Relaxed surfaces of SmNiB4 (Pbam)

Miller indices refer to the conventional cell with roughly a = 6.0 Å, b = 11.6 Å, c = 3.5 Å. A slab's termination, or an adsorbate's site, needn't be the most stable one. Unless it was free, the lattice is the bulk crystal's, which may come from another functional.

A (211) slab (80 B, 20 Ni and 20 Sm atoms), relaxed in r2SCAN:
120
Lattice="9.1704 0 0 2.6456 11.7913 0 0 0 25.55" pbc="T T F"
B 4.653 1.519 7.906
B 8.141 5.869 7.912
B 7.493 11.724 7.895
Sm 7.315 1.116 8.046
Sm 10.656 7.047 8.003
B 7.992 7.489 7.95
Ni 2.869 0.546 8.169
B 9.132 3.261 8.214
B 4.194 5.839 8.237
Ni 6.224 6.437 8.226
B 3.348 8.918 8.255
B 0.72 1.839 8.404
Sm 2.717 3.541 8.442
B 5.16 4.534 8.409
Sm 6.131 9.391 8.359
B 0.826 0.269 8.527
B 4.144 7.458 8.572
B 3.544 10.463 8.609
B 5.339 2.899 8.692
B 9.316 4.832 8.662
B 8.525 10.571 8.694
Ni 7.237 4.131 8.753
B 8.732 8.82 8.789
Ni 10.665 9.833 8.836
B 1.773 1.257 9.873
B 4.624 11.248 9.884
B 5.571 5.416 9.986
B 5.29 7.184 9.968
B 9.463 11.294 10.038
B 1.24 5.325 10.051
B 6.401 2.695 10.207
Ni 3.371 5.984 10.257
B 9.875 8.495 10.266
Ni 11.631 11.715 10.341
Sm 4.476 0.75 10.402
Sm 8.001 6.617 10.436
B 7.117 1.077 10.789
Sm 9.023 3.014 10.806
B 10.626 6.933 10.818
Sm 3.414 8.899 10.838
Ni 7.986 9.599 10.82
Ni 4.48 3.691 10.921
B 6.599 4.33 10.941
B 2.537 2.501 11.045
B 2.201 4.199 10.962
B 10.185 10.059 10.984
B 5.778 10.212 11.015
B 6.059 8.462 11.076
B 8.245 0.741 12.176
B 2.626 6.72 12.202
B 11.175 10.745 12.24
B 2.987 5.011 12.256
B 6.715 10.862 12.344
B 7.675 4.829 12.37
Ni 9.895 5.486 12.384
Sm 1.749 0.314 12.52
B 3.654 2.296 12.464
Sm 5.323 6.202 12.544
B 7.208 8.146 12.454
Ni 8.973 11.347 12.464
Sm 6.315 2.543 13.006
Sm 9.889 8.431 13.03
B 4.43 0.599 13.096
B 7.984 6.449 13.086
Ni 5.31 9.189 13.086
Ni 1.743 3.259 13.166
B 3.962 3.916 13.18
B 7.568 9.675 13.206
B 9.012 2.025 13.348
B 8.651 3.734 13.294
B 3.108 9.792 13.31
B 3.392 8.004 13.374
B 5.579 0.283 14.474
B 9.101 6.244 14.505
B 8.506 10.324 14.535
B 5.039 4.415 14.609
B 9.437 4.546 14.588
Ni 7.158 5.054 14.629
B 4.098 10.478 14.566
B 1.012 1.812 14.732
Sm 2.615 5.731 14.744
Ni 6.297 10.938 14.73
Sm 10.869 11.637 14.712
B 4.521 7.668 14.761
Sm 3.637 2.128 15.114
Sm 7.161 7.995 15.148
Ni 2.652 8.821 15.209
B 1.763 0.25 15.284
Ni 8.267 2.761 15.293
B 5.236 6.05 15.343
B 1.227 3.42 15.499
B 4.821 9.242 15.512
B 6.348 1.561 15.582
B 6.066 3.329 15.564
B 9.864 7.488 15.677
B 9.659 9.289 15.666
Ni 3.618 10.704 16.714
Ni 4.4 4.614 16.797
B 5.551 11.716 16.761
B 2.322 3.913 16.888
B 6.299 5.846 16.858
B 5.759 9.965 16.856
B 10.739 10.074 16.941
B 7.494 1.287 16.978
B 10.812 8.476 17.023
B 6.478 4.211 17.141
Sm 8.921 5.204 17.108
B 1.747 6.906 17.146
Sm 8.152 11.145 17.191
Ni 5.414 2.308 17.324
B 7.443 2.906 17.313
B 2.505 5.484 17.336
B 10.935 11.618 17.295
Ni 8.769 8.199 17.381
Sm 0.982 1.698 17.547
Sm 4.323 7.629 17.504
B 3.646 1.256 17.6
B 3.497 2.876 17.638
B 6.985 7.226 17.644
B 6.79 8.812 17.655

A (011) slab (64 B, 16 Ni and 16 Sm atoms), relaxed in r2SCAN:
96
Lattice="5.9644 0 0 0 12.0845 0 0 0 28.5748" pbc="T T F"
B 4.621 12.059 7.815
B 3.084 11.378 7.986
B 3.255 0.948 8.094
Sm 2.227 7.34 8.064
B 4.756 1.57 8.162
Ni 5.178 6.464 8.263
B 5.682 2.911 8.605
Sm 5.18 9.589 8.627
B 1.037 3.846 8.696
B 5.306 4.498 9.052
B 2.232 4.852 9.156
Ni 2.284 10.034 9.192
B 3.809 5.422 9.346
Sm 0.914 0.606 9.366
B 0.685 5.535 9.368
B 4.267 7.129 9.911
B 0.156 7.206 9.859
Ni 3.849 11.952 9.864
Sm 3.603 2.841 10.182
B 1.306 8.539 10.289
B 3.139 8.456 10.311
Ni 0.726 3.566 10.782
B 3.694 10.048 10.818
B 0.852 10.213 10.812
B 5.194 10.902 11.059
B 2.329 11.086 11.107
Ni 5.139 5.551 11.183
Sm 2.222 6.199 11.451
B 4.699 0.528 11.569
B 2.86 0.582 11.593
B 5.844 1.91 11.926
B 1.681 1.981 11.964
Sm 5.232 8.391 12.093
Ni 2.206 9.084 12.305
B 5.272 3.503 12.381
B 2.138 3.646 12.481
B 3.821 4.391 12.679
B 0.644 4.521 12.743
Ni 3.797 11.032 12.904
Sm 0.77 11.75 13.065
B 0.124 6.111 13.232
B 4.292 6.055 13.199
B 3.112 7.472 13.63
Sm 3.746 1.884 13.727
B 1.313 7.53 13.661
Ni 0.798 2.548 13.953
B 3.655 9.062 14.098
B 0.847 9.198 14.145
B 5.131 9.935 14.363
B 2.322 10.072 14.41
Ni 5.18 4.501 14.555
Sm 2.231 5.165 14.781
B 4.664 11.604 14.847
B 2.865 11.662 14.878
B 5.853 0.938 15.276
B 1.686 0.994 15.309
Sm 5.207 7.384 15.443
Ni 2.181 8.101 15.604
B 5.333 2.528 15.765
B 2.157 2.658 15.829
B 3.839 3.404 16.027
B 0.706 3.547 16.127
Ni 3.771 10.05 16.203
Sm 0.745 10.743 16.415
B 4.297 5.068 16.543
B 0.134 5.139 16.582
B 1.278 6.522 16.939
B 3.117 6.468 16.915
Sm 3.755 0.85 17.057
Ni 0.839 1.498 17.325
B 3.649 8.048 17.401
B 0.784 8.232 17.449
Ni 5.252 3.483 17.726
B 5.126 8.921 17.696
B 2.284 9.086 17.69
B 4.672 10.595 18.219
B 2.839 10.678 18.197
Sm 2.375 4.208 18.326
Ni 2.129 7.182 18.644
B 5.822 11.928 18.649
B 1.711 12.005 18.597
B 5.292 1.514 19.14
Sm 5.064 6.443 19.142
B 2.168 1.627 19.162
Ni 3.694 9.1 19.316
B 3.746 2.197 19.352
B 0.671 2.552 19.456
B 4.94 3.203 19.812
B 0.296 4.138 19.903
Sm 0.797 9.545 19.881
Ni 0.799 0.586 20.245
B 1.221 5.479 20.346
B 2.723 6.102 20.414
Sm 3.751 11.793 20.444
B 2.894 7.756 20.522
B 1.356 7.075 20.693

A (041) slab (80 B, 20 Ni and 20 Sm atoms), relaxed in r2SCAN:
120
Lattice="5.9644 0 0 0 18.1106 0 0 0 25.5489" pbc="T T F"
B 0.054 3.8 7.948
B 4.42 3.752 7.93
B 4.527 12.807 7.93
B 2.928 12.855 7.948
Sm 5.235 6.361 7.984
Sm 3.711 15.416 7.984
Ni 5.23 1.814 8.208
B 3.658 8.516 8.216
B 0.777 8.58 8.228
Ni 3.716 10.869 8.208
B 2.205 17.635 8.228
B 5.289 17.571 8.216
Sm 2.235 2.263 8.352
Sm 0.747 11.319 8.352
B 5.174 9.03 8.495
B 3.773 18.085 8.495
B 0.756 0.088 8.61
B 2.227 9.143 8.61
B 3.104 4.723 8.722
Ni 2.162 6.959 8.74
B 5.843 13.778 8.722
Ni 0.82 16.014 8.74
B 1.345 4.752 8.762
B 1.637 13.807 8.762
B 4.272 1.061 9.93
B 4.675 10.116 9.93
B 0.134 1.088 9.994
B 3.638 5.816 10.007
B 2.848 10.143 9.994
B 5.308 14.871 10.007
B 0.851 5.869 10.184
B 2.132 14.924 10.184
Ni 3.796 8.11 10.305
Ni 5.151 17.165 10.305
Sm 5.218 3.673 10.415
Sm 3.729 12.728 10.415
Ni 2.201 4.13 10.789
B 5.126 6.333 10.766
Sm 0.763 8.538 10.821
Ni 0.782 13.186 10.789
B 3.821 15.388 10.766
Sm 2.219 17.594 10.821
B 2.335 6.394 10.946
B 0.647 15.449 10.946
B 3.1 2.011 11.018
B 5.847 11.066 11.018
B 1.322 2.041 11.092
B 1.66 11.097 11.092
B 4.663 7.404 12.175
B 2.863 7.454 12.238
B 0.12 16.509 12.238
B 4.284 16.459 12.175
B 3.62 3.029 12.348
B 5.327 12.084 12.348
B 0.865 3.137 12.465
Ni 3.778 5.338 12.47
B 2.117 12.192 12.465
Ni 5.169 14.393 12.47
Sm 5.208 0.934 12.555
Sm 3.739 9.99 12.555
Sm 0.757 5.815 12.994
Sm 2.225 14.871 12.994
Ni 2.187 1.412 13.079
B 5.099 3.613 13.084
Ni 0.795 10.467 13.079
B 3.848 12.668 13.084
B 2.344 3.721 13.201
B 0.638 12.776 13.201
B 5.845 8.351 13.311
B 3.102 17.407 13.311
B 1.68 8.401 13.374
B 1.302 17.456 13.374
B 2.865 4.739 14.531
B 4.642 4.708 14.457
B 0.118 13.794 14.531
B 4.304 13.764 14.457
B 3.629 0.356 14.603
B 5.318 9.411 14.603
Sm 3.745 7.267 14.728
Sm 5.202 16.322 14.728
B 0.838 0.417 14.783
Ni 3.764 2.619 14.76
B 2.144 9.472 14.783
Ni 5.183 11.675 14.76
Sm 0.747 3.077 15.134
Sm 2.236 12.132 15.134
Ni 0.814 7.695 15.244
Ni 2.169 16.75 15.244
B 5.114 0.881 15.365
B 3.833 9.936 15.365
B 2.326 0.933 15.542
B 0.656 9.989 15.542
B 1.692 5.689 15.619
B 5.831 5.662 15.555
B 1.29 14.744 15.619
B 3.116 14.717 15.555
B 2.861 2.027 16.827
B 4.619 1.998 16.787
Ni 5.144 8.846 16.809
B 0.121 11.082 16.827
B 4.328 11.053 16.787
Ni 3.802 17.902 16.809
B 5.209 6.662 16.939
B 3.738 15.717 16.939
B 2.192 6.775 17.054
B 0.79 15.831 17.054
Sm 3.729 4.486 17.197
Sm 5.217 13.542 17.197
Ni 0.734 4.936 17.341
B 3.759 7.225 17.321
B 0.676 7.289 17.333
Ni 2.248 13.991 17.341
B 2.306 16.344 17.333
B 5.187 16.281 17.321
Sm 0.729 0.389 17.565
B 1.545 2.998 17.619
B 5.911 2.95 17.6
Sm 2.253 9.444 17.565
B 3.036 12.005 17.6
B 1.437 12.053 17.619

A (021) slab (64 B, 16 Ni and 16 Sm atoms), relaxed in r2SCAN with the first 32 atoms held:
96
Lattice="5.9644 0 0 0 13.5065 0 0 0 27.0754" pbc="T T F"
Sm 5.21 4.831 11.583
Sm 3.737 11.584 11.583
Ni 2.193 5.454 11.958
Ni 0.789 12.207 11.958
B 0.125 2.337 12.114
B 4.292 2.284 12.082
B 4.654 9.037 12.082
B 2.857 9.09 12.114
B 3.107 3.553 12.846
B 5.839 10.306 12.846
B 1.31 3.606 12.878
B 1.672 10.359 12.878
Ni 5.175 0.436 13.002
Ni 3.771 7.189 13.002
Sm 2.228 1.059 13.377
Sm 0.755 7.812 13.377
B 3.649 4.968 13.698
B 5.298 11.721 13.698
B 0.842 5.088 13.77
B 2.14 11.841 13.77
B 5.123 5.759 14.174
B 2.316 5.879 14.246
B 3.824 12.512 14.174
B 0.666 12.632 14.246
Sm 5.21 3.034 14.567
Sm 3.737 9.788 14.567
Ni 2.193 3.657 14.942
Ni 0.789 10.411 14.942
B 0.125 0.54 15.098
B 4.292 0.487 15.066
B 4.654 7.241 15.066
B 2.857 7.294 15.098
B 5.011 3.012 8.036
B 3.935 9.766 8.036
B 2.037 1.908 8.108
B 0.946 8.662 8.108
B 3.449 2.701 8.161
B 5.498 9.454 8.161
B 0.53 2.456 8.332
B 2.452 9.209 8.332
Sm 3.853 0.028 8.506
Sm 5.094 6.781 8.506
B 0.001 4.056 9.084
B 4.167 4.077 9.089
B 2.981 10.81 9.084
B 4.78 10.83 9.089
Ni 0.947 0.541 9.179
Ni 2.035 7.295 9.179
B 1.234 5.39 9.747
B 3.015 5.357 9.739
B 1.748 12.143 9.747
B 5.931 12.11 9.739
Ni 5.149 2.254 10.103
Ni 3.798 9.007 10.103
Sm 2.17 2.918 10.441
Sm 0.812 9.671 10.441
B 5.335 -0.001 10.651
B 3.612 6.752 10.651
B 2.202 0.091 10.803
B 0.78 6.844 10.803
B 3.848 0.776 11.173
B 5.099 7.529 11.173
B 0.69 0.881 11.288
B 2.292 7.635 11.288
B 3.128 1.752 15.802
B 5.819 8.506 15.802
B 1.305 1.807 15.867
B 1.677 8.561 15.867
Ni 3.787 5.371 16.056
Ni 5.16 12.124 16.056
Sm 0.755 5.992 16.265
Sm 2.227 12.745 16.265
B 3.661 3.159 16.66
B 5.286 9.912 16.66
B 0.834 3.302 16.806
B 2.148 10.055 16.806
B 5.174 3.92 17.166
B 3.773 10.673 17.166
B 2.307 4.05 17.285
B 0.675 10.803 17.285
Sm 5.191 1.228 17.659
Sm 3.755 7.981 17.659
Ni 2.223 1.749 17.824
Ni 0.759 8.502 17.824
B 4.662 5.538 18.207
B 2.844 5.567 18.242
B 0.139 12.32 18.242
B 4.285 12.291 18.207
Ni 3.773 3.765 18.621
Ni 5.174 10.518 18.621
B 5.934 6.638 18.666
B 1.576 6.677 18.682
B 1.407 13.43 18.682
B 3.013 13.392 18.666
Sm 0.79 4.222 19.347
Sm 2.192 10.976 19.347

A (121) slab (64 B, 16 Ni and 16 Sm atoms), relaxed in r2SCAN:
96
Lattice="6.9069 0 0 -3.3942 13.0418 0 0 0 26.9189" pbc="T T F"
B 0.44 7.257 7.943
B 1.918 6.562 8.149
Sm 4.557 7.52 8.251
Sm 0.127 4.674 8.477
B 2.913 5.313 8.496
B 1.722 8.23 8.523
B 0.047 8.735 8.458
B 4.651 3.251 8.837
B 5.975 2.326 9.102
B 4.394 4.956 9.171
B 1.102 9.715 9.215
Ni 2.995 9.668 9.265
Ni 4.193 1.444 9.621
Ni 2.745 3.534 9.64
B 1.961 1.497 9.906
B 0.622 2.503 9.891
B 2.676 0.032 9.976
Ni 0.058 7.394 10.121
Sm 3.347 13.019 10.177
B -1.488 5.949 10.336
B 1.614 10.864 10.353
Sm -1.03 10.323 10.458
B 0.703 12.433 10.527
B 3.729 8.721 10.721
B 1.062 3.945 10.974
Sm 2.73 6.158 10.997
B -1.922 7.59 10.97
B 0.063 5.481 11.129
B 3.207 10.373 11.172
B 3.014 1.94 11.322
Sm 5.308 3.418 11.383
B 4.377 0.814 11.612
Ni 1.589 8.943 11.639
B 2.592 3.555 11.863
B -0.602 8.15 12.022
Ni -1.041 12.952 12.126
Ni 0.932 2.089 12.234
B 0.503 6.856 12.15
B -2.707 11.422 12.312
B 5.833 1.116 12.655
Ni 5.264 6.074 12.662
B -3.169 13.019 12.851
B -0.156 9.497 13.001
Sm 1.509 11.613 12.975
B 3.616 4.605 13.102
B -1.189 11.056 13.175
B 1.789 7.341 13.252
Sm 4.086 8.868 13.285
Sm 0.946 4.731 13.634
B 6.221 2.542 13.744
B 3.243 6.257 13.667
B 1.417 8.994 13.816
Sm 3.523 1.986 13.943
B 5.188 4.102 13.918
B 1.294 0.579 14.068
Ni -0.232 7.525 14.257
B -0.801 12.482 14.264
B 0.833 2.176 14.607
Ni -2.807 11.51 14.685
Ni 6.073 0.647 14.793
B 4.529 6.742 14.769
B -1.273 5.448 14.897
B 2.44 10.043 15.056
Ni 3.443 4.655 15.279
B 0.655 12.785 15.307
Sm -0.276 10.181 15.536
B 2.018 11.658 15.597
B 1.825 3.226 15.747
B -1.938 8.118 15.79
B 0.047 6.008 15.949
Sm 2.302 7.44 15.922
B 3.97 9.653 15.945
B 1.304 4.878 16.198
B 4.329 1.166 16.392
Sm -0.845 3.275 16.46
B 3.418 2.734 16.566
B -0.387 7.649 16.582
Sm 1.685 0.579 16.741
Ni 4.974 6.204 16.797
B 5.75 0.524 16.942
B -2.497 11.095 17.028
B 3.071 12.102 17.012
Ni 2.287 10.064 17.279
Ni 0.839 12.155 17.298
Ni 2.037 3.93 17.654
B 3.93 3.883 17.704
B 0.638 8.642 17.747
B -0.943 11.273 17.817
B 0.381 10.348 18.082
B 3.31 5.368 18.396
B 2.119 8.286 18.423
Sm -2.002 8.924 18.441
B 4.985 4.863 18.461
Sm 0.476 6.078 18.668
B 3.114 7.036 18.77
B 4.592 6.342 18.976

A (101) slab (64 B, 16 Ni and 16 Sm atoms), relaxed in r2SCAN:
96
Lattice="6.9069 0 0 0 11.5717 0 0 0 27.3644" pbc="T T F"
Sm 3.232 4.197 7.977
B 6.112 7.811 8.046
B 1.046 0.732 8.126
B 1.14 2.373 8.051
B 6.304 6.163 8.257
B 0.167 9.164 8.335
B 0.561 3.899 8.377
B 0.599 10.732 8.353
Ni 2.817 1.378 8.537
B 0.945 5.471 8.712
Sm 4.495 9.876 8.703
Ni 4.559 6.899 8.966
B 1.657 9.484 9.219
Sm 5.872 1.758 9.446
B 2.034 11.219 9.387
B 2.425 6.271 9.464
Ni 5.863 4.789 9.637
B 2.82 7.961 9.762
B 3.524 0.43 10.203
B 3.367 2.184 10.163
B 3.681 5.31 10.276
Sm 0.243 7.51 10.378
Ni 0.085 10.507 10.412
B 4.181 3.649 10.584
B 4.362 8.03 10.756
Sm 1.491 4.037 11.012
B 4.83 6.336 11.032
B 4.988 11.193 10.999
Ni 1.594 1.001 11.146
B 5.366 9.456 11.339
B 5.766 3.678 11.494
B 6.279 0.542 11.762
B 6.113 5.414 11.793
Ni 2.734 6.826 11.763
Sm 2.715 9.86 11.771
B 6.75 2.196 12.028
B 0.023 9.387 12.273
B 0.494 11.052 12.518
Sm 4.065 1.747 12.57
Ni 4.078 4.781 12.566
B 0.654 6.161 12.633
B 1.065 7.907 12.867
B 1.392 2.116 13.011
B 1.798 0.376 13.266
B 1.951 5.255 13.326
Sm 5.303 7.538 13.317
Ni 5.26 10.56 13.293
B 2.41 3.594 13.617
B 2.622 7.977 13.748
Sm 6.636 4.034 14.047
B 3.081 6.317 14.038
Ni 6.678 1.011 14.071
B 3.234 11.196 14.098
B 3.641 9.456 14.353
B 3.967 3.665 14.498
B 4.378 5.411 14.731
B 4.538 0.52 14.847
Ni 0.954 6.791 14.799
Sm 0.967 9.825 14.795
B 5.009 2.185 15.091
B 5.189 9.375 15.336
Sm 2.317 1.712 15.594
Ni 2.298 4.745 15.602
B 5.826 6.157 15.571
B 5.66 11.029 15.602
B 6.173 7.894 15.87
B 6.573 2.116 16.025
Ni 3.438 10.57 16.218
B 0.202 5.235 16.333
B 0.044 0.378 16.366
Sm 3.541 7.535 16.353
B 0.67 3.542 16.609
B 0.851 7.922 16.781
Ni 4.947 1.064 16.953
Sm 4.789 4.062 16.987
B 1.351 6.262 17.088
B 1.666 9.387 17.202
B 1.508 11.142 17.162
B 2.212 3.611 17.603
Ni 6.076 6.783 17.727
B 2.607 5.301 17.9
Sm 6.067 9.813 17.918
B 2.998 0.353 17.977
B 3.375 2.088 18.146
Ni 0.473 4.672 18.398
Sm 0.537 1.695 18.661
B 4.087 6.101 18.652
Ni 2.215 10.194 18.827
B 4.433 0.84 19.011
B 4.866 2.407 19.03
B 4.471 7.673 18.988
B 5.635 5.409 19.107
B 3.987 10.839 19.239
B 5.827 3.76 19.319
B 3.892 9.199 19.314
Sm 1.8 7.375 19.387

A (111) slab (64 B, 16 Ni and 16 Sm atoms), relaxed in r2SCAN:
96
Lattice="6.9069 0 0 1.7563 11.9562 0 0 0 26.9648" pbc="T T F"
Sm 1.801 6.882 7.728
B 2.274 0.009 8.021
B 1.632 1.485 8.173
B 0.738 2.907 8.151
B 6.468 5.574 8.249
Sm 5.929 0.813 8.402
B 0.878 4.512 8.463
B 6.184 7.17 8.455
Ni 1.681 9.862 8.818
B 5.309 11.359 8.801
B 3.159 1.127 9.032
Ni 4.613 5.939 9.146
B 7.061 8.563 9.059
Ni 5.965 3.702 9.301
B 6.66 10.368 9.286
B 2.505 5.102 9.516
Sm 4.46 8.908 9.589
B 3.772 4.028 9.845
B 4.208 2.379 9.877
Ni 3.196 11.727 9.891
B 1.84 8.253 10.033
B 2.833 6.726 10.212
B 7.996 11.052 10.35
Sm 1.567 2.728 10.548
Sm 7.115 6.208 10.732
B 5.741 2.187 10.832
B 2.245 9.81 10.781
B 6.723 0.627 11.048
B 4.826 4.856 11.01
B 4.372 6.566 11.172
Ni 7.035 9.199 11.288
Sm 4.036 0.087 11.372
B 6.121 3.81 11.545
B 3.526 10.534 11.717
Ni 2.737 5.202 11.89
B 1.369 0.323 11.953
Ni 4.103 3.004 12.143
B 5.395 7.857 12.088
B 5 9.581 12.296
B 0.655 4.342 12.568
Sm 2.743 8.099 12.661
Ni 8.376 10.92 12.71
B 2.396 1.601 12.886
B 6.959 7.571 12.987
B 1.927 3.273 13.067
B 1.079 5.972 13.212
B 6.276 10.28 13.268
Sm 6.623 1.918 13.42
Sm 5.316 5.498 13.545
B 7.42 9.093 13.697
B 3.954 1.445 13.753
B 3.105 4.144 13.898
B 6.736 11.801 13.978
B 2.637 5.816 14.078
Ni 5.32 8.452 14.254
Sm 4.046 11.274 14.304
B 4.377 3.075 14.396
B 1.788 9.792 14.669
Ni 0.929 4.412 14.822
B 8.3 11.516 14.876
B 3.663 7.094 15.012
Ni 2.296 2.215 15.075
B 3.263 8.838 15.248
B 5.818 3.606 15.42
Sm 7.903 7.329 15.593
Ni 6.66 10.173 15.677
B 0.661 0.851 15.793
B 5.216 6.789 15.917
B 7.113 2.561 15.955
B 6.198 5.229 16.133
Sm 4.824 1.208 16.233
B 4.543 9.562 16.184
Sm 3.465 4.689 16.417
B 5.699 8.32 16.615
B 2.2 0.69 16.753
B 4.949 11.119 16.931
B 1.26 3.389 17.12
B 0.824 5.038 17.088
Ni 3.592 7.645 17.074
B 2.527 2.315 17.449
Sm 2.329 10.465 17.375
Ni 5.974 3.715 17.664
B 7.036 9.005 17.679
Ni 0.419 1.478 17.818
B 1.873 6.29 17.933
B 6.635 10.81 17.906
Ni 5.107 9.51 18.147
B 1.48 8.014 18.164
B 5.755 0.246 18.509
B 4.155 2.904 18.501
Sm 6.01 6.604 18.563
B 5.471 1.842 18.716
B 4.294 4.51 18.814
B 3.4 5.931 18.792
B 2.758 7.408 18.944
Sm 3.231 0.534 19.236
